Relaxed structures: Fm-3m CaS(100) on P31c Ge3N4(10-10)

6 cells of CaS(100) on 2 of Ge3N4(10-10), with [001] along [0001]; the film is strained by +4.4% and −3.7% in the plane and +0.2% along its normal. The learned potential PET-MAD placed the film on the substrate, for up to three pairs of terminations. DFT then relaxed up to 6 Å on each side of the interface, with the rest of the substrate held and the rest of the film rigid, and the same atoms of each slab alone.

The interface (42 Ca, 72 Ge, 96 N and 42 S atoms), relaxed in r2SCAN+rVV10:
252
Lattice="5.9356 0 0 0 16.4147 0 0 0 53.76" pbc="T T F"
Ge 5.858 0.799 7.05
Ge 5.858 9.007 7.05
N 1.714 1.063 7.196
N 1.714 9.271 7.196
N 2.252 4.078 7.405
N 2.252 12.286 7.405
N 0.108 7.285 7.632
N 0.108 15.492 7.632
N 4.511 1.734 7.68
Ge 2.747 2.467 7.745
N 4.511 9.942 7.68
Ge 2.747 10.674 7.745
N 3.145 6.63 8.022
N 3.145 14.837 8.022
Ge 1.814 7.738 8.292
Ge 1.814 15.945 8.292
Ge 2.812 4.948 8.868
Ge 4.748 6.827 8.854
Ge 2.812 13.155 8.868
Ge 4.748 15.034 8.854
Ge 4.685 1.698 9.593
N 4.598 5.161 9.58
Ge 4.685 9.905 9.593
N 4.598 13.368 9.58
N 3.068 2.528 9.694
N 3.068 10.736 9.694
N 1.698 0.004 10.066
N 0.208 2.604 10.102
N 1.698 8.212 10.066
N 4.726 8.18 10.101
N 0.208 10.812 10.102
N 4.726 16.387 10.101
N 1.564 5.278 10.244
N 1.564 13.486 10.244
Ge 1.727 1.727 10.647
Ge 5.91 4.372 10.581
Ge 1.727 9.935 10.647
Ge 5.91 12.579 10.581
Ge 1.751 6.816 11.229
Ge 1.751 15.023 11.229
Ge 4.731 7.851 11.873
Ge 4.731 16.058 11.873
N 0.26 6.886 12.29
N 3.227 6.915 12.307
N 0.26 15.093 12.29
N 3.227 15.122 12.307
N 5.563 4.104 12.405
N 5.563 12.311 12.405
N 1.616 1.777 12.476
N 1.616 9.984 12.476
N 4.583 1.226 12.795
N 4.583 9.433 12.795
Ge 5.935 2.436 13.084
Ge 5.935 10.643 13.084
Ge 5.935 5.526 13.509
Ge 5.935 13.734 13.509
Ge 2.967 1.423 13.67
Ge 2.967 9.63 13.67
Ge 2.967 6.54 14.094
Ge 2.967 14.747 14.094
N 1.616 5.329 14.384
N 1.616 13.537 14.384
N 4.583 5.88 14.702
N 4.583 14.088 14.702
N 2.595 0 14.774
N 2.595 8.207 14.774
N 0.26 2.811 14.871
N 3.227 2.782 14.888
N 0.26 11.019 14.871
N 3.227 10.99 14.888
Ge 1.762 3.767 15.342
Ge 1.762 11.975 15.342
Ge 4.73 2.712 15.951
Ge 4.73 10.92 15.951
Ge 4.73 5.831 16.534
Ge 4.73 14.039 16.534
Ge 2.967 0.245 16.558
Ge 2.967 8.452 16.558
N 4.583 1.101 16.825
N 4.583 9.309 16.825
N 1.767 4.104 17.143
N 4.735 4.104 17.143
N 3.227 6.717 17.126
N 1.767 12.311 17.143
N 4.735 12.311 17.143
N 3.227 14.925 17.126
N 0.26 6.717 17.16
N 0.26 14.925 17.16
N 1.616 1.101 17.461
N 1.616 9.309 17.461
Ge 5.935 0.245 17.728
Ge 5.935 8.452 17.728
Ge 1.762 5.831 17.752
Ge 1.762 14.039 17.752
Ge 1.762 2.712 18.335
Ge 1.762 10.92 18.335
Ge 4.73 3.767 18.944
Ge 4.73 11.975 18.944
N 0.26 2.782 19.398
N 3.227 2.811 19.415
N 0.26 10.99 19.398
N 3.227 11.019 19.415
N 5.563 0 19.512
N 5.563 8.207 19.512
N 1.616 5.88 19.584
N 1.616 14.088 19.584
N 4.583 5.329 19.902
N 4.583 13.537 19.902
Ge 5.935 6.54 20.192
Ge 5.935 14.747 20.192
Ge 5.935 1.423 20.617
Ge 5.935 9.63 20.617
Ge 2.967 5.526 20.777
Ge 2.967 13.734 20.777
Ge 2.967 2.436 21.202
Ge 2.967 10.643 21.202
N 1.616 1.226 21.492
N 1.616 9.433 21.492
N 4.583 1.777 21.81
N 4.583 9.984 21.81
N 2.595 4.104 21.882
N 2.595 12.311 21.882
N 0.26 6.915 21.979
N 3.227 6.886 21.996
N 0.26 15.122 21.979
N 3.227 15.093 21.996
Ge 1.764 7.866 22.445
Ge 1.759 16.07 22.43
Ge 4.723 6.834 23.046
Ge 4.728 14.989 23.071
Ge 4.599 1.664 23.643
Ge 4.778 9.995 23.628
Ge 2.975 4.348 23.691
Ge 2.952 12.575 23.68
N 4.578 13.398 24.006
N 4.546 5.301 24.053
N 1.639 0.013 24.19
N 3.088 2.576 24.175
N 1.837 8.188 24.24
N 4.784 8.265 24.18
N 3.265 10.845 24.25
N 0.299 10.829 24.335
N 4.575 16.36 24.254
N 5.879 2.549 24.612
N 1.598 13.41 24.594
N 1.708 5.157 24.726
Ge 1.603 1.735 24.773
Ge 1.817 9.915 24.814
Ge 5.924 12.566 25.008
Ge 5.857 4.886 25.333
Ge 1.546 15.05 25.407
Ge 1.911 6.819 25.491
Ge 4.971 7.825 25.922
Ge 4.558 15.878 26.053
N 0.258 6.588 26.271
Ge 5.463 2.342 26.542
N 0.101 15.027 26.468
N 1.377 1.804 26.621
N 2.855 15.38 26.648
N 3.312 7.231 26.663
N 1.828 9.851 26.707
N 5.727 12.29 26.801
N 5.262 4.068 26.853
N 4.963 9.251 27.126
N 4.344 1.003 27.161
Ge 0.245 10.654 27.292
Ge 2.458 0.625 27.432
Ge 3.166 8.906 27.521
Ca 4.337 5.484 28.399
Ca 0.606 13.902 28.388
S 1.513 0.35 29.461
S 0.663 11.165 29.513
Ca 1.168 3.244 29.605
S 0.942 5.881 29.615
Ca 4.453 0.431 29.739
S 4.053 3.109 29.727
S 3.305 8.718 29.698
Ca 3.72 11.576 29.716
S 4.048 14.152 29.652
Ca 0.425 8.417 29.777
S 1.033 3.089 32.443
Ca 0.955 5.843 32.438
S 3.846 11.327 32.447
Ca 3.977 14.113 32.447
S 4.099 0.426 32.51
Ca 3.996 3.208 32.465
S 0.8 8.637 32.495
Ca 0.877 11.389 32.537
S 1.004 14.071 32.512
Ca 1.15 0.359 32.554
S 3.917 5.921 32.55
Ca 3.777 8.569 32.605
S 0.968 0.406 35.334
Ca 3.935 0.406 35.334
Ca 0.968 3.142 35.334
S 3.935 3.142 35.334
S 0.968 5.878 35.334
Ca 3.935 5.878 35.334
Ca 0.968 8.614 35.334
S 3.935 8.614 35.334
S 0.968 11.35 35.334
Ca 3.935 11.35 35.334
Ca 0.968 14.085 35.334
S 3.935 14.085 35.334
Ca 0.968 0.406 38.183
S 3.935 0.406 38.183
S 0.968 3.142 38.183
Ca 3.935 3.142 38.183
Ca 0.968 5.878 38.183
S 3.935 5.878 38.183
S 0.968 8.614 38.183
Ca 3.935 8.614 38.183
Ca 0.968 11.35 38.183
S 3.935 11.35 38.183
S 0.968 14.085 38.183
Ca 3.935 14.085 38.183
S 0.968 0.406 41.031
Ca 3.935 0.406 41.031
Ca 0.968 3.142 41.031
S 3.935 3.142 41.031
S 0.968 5.878 41.031
Ca 3.935 5.878 41.031
Ca 0.968 8.614 41.031
S 3.935 8.614 41.031
S 0.968 11.35 41.031
Ca 3.935 11.35 41.031
Ca 0.968 14.085 41.031
S 3.935 14.085 41.031
Ca 0.976 0.406 43.889
S 3.937 0.407 43.853
S 0.969 3.143 43.853
Ca 3.944 3.141 43.889
Ca 0.976 5.877 43.889
S 3.937 5.878 43.853
S 0.969 8.614 43.853
Ca 3.944 8.613 43.889
Ca 0.976 11.349 43.889
S 3.937 11.35 43.853
S 0.969 14.086 43.853
Ca 3.944 14.084 43.889
Ca 3.942 0.405 46.644
Ca 0.974 3.141 46.644
Ca 3.942 5.877 46.644
Ca 0.974 8.613 46.644
Ca 3.942 11.349 46.644
Ca 0.974 14.084 46.644
S 0.973 0.407 46.729
S 3.941 3.143 46.729
S 0.973 5.878 46.729
S 3.941 8.614 46.729
S 0.973 11.35 46.729
S 3.941 14.086 46.729

The strained slab of Fm-3m CaS(100) alone (42 Ca and 42 S atoms), relaxed in r2SCAN+rVV10:
84
Lattice="5.9356 0 0 0 16.4147 0 0 0 30.24" pbc="T T F"
S 0.956 0.4 6.572
S 3.924 3.135 6.572
S 0.956 5.871 6.572
S 3.924 8.607 6.572
S 0.956 11.343 6.572
S 3.924 14.079 6.572
Ca 3.924 0.4 6.669
Ca 0.956 3.135 6.669
Ca 3.924 5.871 6.669
Ca 0.956 8.607 6.669
Ca 3.924 11.343 6.669
Ca 0.956 14.079 6.669
Ca 0.955 0.4 9.421
S 3.922 0.4 9.444
S 0.955 3.136 9.444
Ca 3.923 3.136 9.421
Ca 0.955 5.871 9.421
S 3.922 5.871 9.444
S 0.955 8.607 9.444
Ca 3.923 8.607 9.421
Ca 0.955 11.343 9.421
S 3.922 11.343 9.444
S 0.955 14.079 9.444
Ca 3.923 14.079 9.421
S 0.953 0.4 12.271
Ca 3.921 0.4 12.271
Ca 0.953 3.136 12.271
S 3.921 3.136 12.271
S 0.953 5.872 12.271
Ca 3.921 5.872 12.271
Ca 0.953 8.607 12.271
S 3.921 8.607 12.271
S 0.953 11.343 12.271
Ca 3.921 11.343 12.271
Ca 0.953 14.079 12.271
S 3.921 14.079 12.271
Ca 0.953 0.4 15.12
S 3.921 0.4 15.12
S 0.953 3.136 15.12
Ca 3.921 3.136 15.12
Ca 0.953 5.872 15.12
S 3.921 5.872 15.12
S 0.953 8.607 15.12
Ca 3.921 8.607 15.12
Ca 0.953 11.343 15.12
S 3.921 11.343 15.12
S 0.953 14.079 15.12
Ca 3.921 14.079 15.12
S 0.953 0.4 17.969
Ca 3.921 0.4 17.969
Ca 0.953 3.136 17.969
S 3.921 3.136 17.969
S 0.953 5.872 17.969
Ca 3.921 5.872 17.969
Ca 0.953 8.607 17.969
S 3.921 8.607 17.969
S 0.953 11.343 17.969
Ca 3.921 11.343 17.969
Ca 0.953 14.079 17.969
S 3.921 14.079 17.969
Ca 0.962 0.399 20.826
S 3.922 0.4 20.791
S 0.954 3.136 20.791
Ca 3.93 3.135 20.826
Ca 0.962 5.871 20.826
S 3.922 5.872 20.791
S 0.954 8.608 20.791
Ca 3.93 8.607 20.826
Ca 0.962 11.342 20.826
S 3.922 11.344 20.791
S 0.954 14.079 20.791
Ca 3.93 14.078 20.826
Ca 3.927 0.399 23.581
Ca 0.959 3.135 23.581
Ca 3.927 5.871 23.581
Ca 0.959 8.607 23.581
Ca 3.927 11.342 23.581
Ca 0.959 14.078 23.581
S 0.959 0.4 23.667
S 3.926 3.136 23.667
S 0.959 5.872 23.667
S 3.926 8.608 23.667
S 0.959 11.344 23.667
S 3.926 14.079 23.667
